Relaxed crystal structures

NaSrSb (Pnma), relaxed in r2SCAN:
{"group": "Pnma", "cell": {"a": 8.261, "b": 4.877, "c": 9.547}, "sites": [["Na", "4c", 0.1369, 0.25, 0.0614], ["Sr", "4c", 0.0353, 0.25, 0.6828], ["Sb", "4c", 0.2508, 0.25, 0.3791]]}

NaBeSb (P63/mmc), relaxed in r2SCANh:
{"group": "P6_3/mmc", "cell": {"a": 4.15, "c": 9.291}, "sites": [["Na", "2a", 0, 0, 0], ["Be", "2c", "1/3", "2/3", 0.25], ["Sb", "2d", "1/3", "2/3", 0.75]]}

LiBaSb (P4/nmm), relaxed in r2SCAN:
{"group": "P4/nmm", "origin": 2, "cell": {"a": 4.964, "c": 7.605}, "sites": [["Ba", "2c", 0.25, 0.25, 0.313], ["Li", "2a", 0.75, 0.25, 0], ["Sb", "2c", 0.25, 0.25, 0.7912]]}
